Relaxed surfaces of ZnRh2MnSb (I4/mmm)

Miller indices refer to the conventional cell with roughly a = 4.2 Å, c = 18.4 Å. A slab's termination, or an adsorbate's site, needn't be the most stable one. Unless it was free, the lattice is the bulk crystal's, which may come from another functional.

A (001) slab (4 Mn, 8 Rh, 4 Sb and 4 Zn atoms), relaxed in RPBE:
20
Lattice="6.0576 0 0 0 6.0362 0 0 0 20.8792" pbc="T T F"
Sb 0 0 7.089
Sb 3.029 3.018 7.089
Mn 3.029 0 7.322
Mn 0 3.018 7.322
Rh 1.514 1.509 8.825
Rh 4.543 1.509 8.825
Rh 1.514 4.527 8.825
Rh 4.543 4.527 8.825
Zn 0 0 10.44
Zn 3.029 0 10.44
Zn 0 3.018 10.44
Zn 3.029 3.018 10.44
Rh 1.514 1.509 12.054
Rh 4.543 1.509 12.054
Rh 1.514 4.527 12.054
Rh 4.543 4.527 12.054
Mn 3.029 0 13.557
Mn 0 3.018 13.557
Sb 0 0 13.79
Sb 3.029 3.018 13.79

A (001) slab with O added as an adsorbate (4 Mn, 1 O, 8 Rh, 4 Sb and 4 Zn atoms, net moment 1.8 μB), relaxed in RPBE with the first 12 atoms held:
21
Lattice="0 6.0362 0 -6.0576 0 0 0 0 20.8792" pbc="T T F"
Sb 0 0 5.839
Sb -3.029 3.018 5.839
Mn -3.029 0 6.072
Mn 0 3.018 6.072
Rh -4.543 1.509 7.575
Rh -1.514 1.509 7.575
Rh -4.543 4.527 7.575
Rh -1.514 4.527 7.575
Zn -3.029 0 9.19
Zn 0 0 9.19
Zn -3.029 3.018 9.19
Zn 0 3.018 9.19
Rh -4.534 1.5 10.819
Rh -1.523 1.5 10.819
Rh -4.534 4.536 10.819
Rh -1.523 4.536 10.819
Mn -3.029 0 12.238
Mn 0 3.018 12.318
Sb 0 0 12.547
Sb -3.029 3.018 12.547
O -3.029 0 13.859

A (001) slab with O added as an adsorbate (4 Mn, 1 O, 8 Rh, 4 Sb and 4 Zn atoms, net moment 0.2 μB), relaxed in RPBE with the first 12 atoms held:
21
Lattice="0 6.0362 0 -6.0576 0 0 0 0 20.8792" pbc="T T F"
Sb 0 0 5.839
Sb -3.029 3.018 5.839
Mn -3.029 0 6.072
Mn 0 3.018 6.072
Rh -4.543 1.509 7.575
Rh -1.514 1.509 7.575
Rh -4.543 4.527 7.575
Rh -1.514 4.527 7.575
Zn -3.029 0 9.19
Zn 0 0 9.19
Zn -3.029 3.018 9.19
Zn 0 3.018 9.19
Rh -4.549 4.521 10.719
Rh -4.54 1.513 10.772
Rh -1.499 1.524 10.836
Rh -1.511 4.53 10.772
Sb -3.081 3.062 12.356
Sb -6.013 5.984 12.355
Mn -3.133 5.934 12.474
Mn -1.592 1.431 13.845
O -2.8 0.223 14.294

A (001) slab with CO added as an adsorbate (1 C, 4 Mn, 1 O, 8 Rh, 4 Sb and 4 Zn atoms, net moment 0.4 μB), relaxed in RPBE with the first 12 atoms held:
22
Lattice="0 6.0362 0 -6.0576 0 0 0 0 20.8792" pbc="T T F"
Sb 0 0 5.839
Sb -3.029 3.018 5.839
Mn -3.029 0 6.072
Mn 0 3.018 6.072
Rh -4.543 1.509 7.575
Rh -1.514 1.509 7.575
Rh -4.543 4.527 7.575
Rh -1.514 4.527 7.575
Zn -3.029 0 9.19
Zn 0 0 9.19
Zn -3.029 3.018 9.19
Zn 0 3.018 9.19
Rh -4.524 1.49 10.798
Rh -1.534 1.49 10.798
Rh -4.524 4.546 10.798
Rh -1.534 4.546 10.798
Mn 0 3.018 12.253
Mn -3.028 0 12.495
Sb 0 0 12.513
Sb -3.029 3.018 12.513
C -3.023 6.03 14.49
O -3.019 6.024 15.647
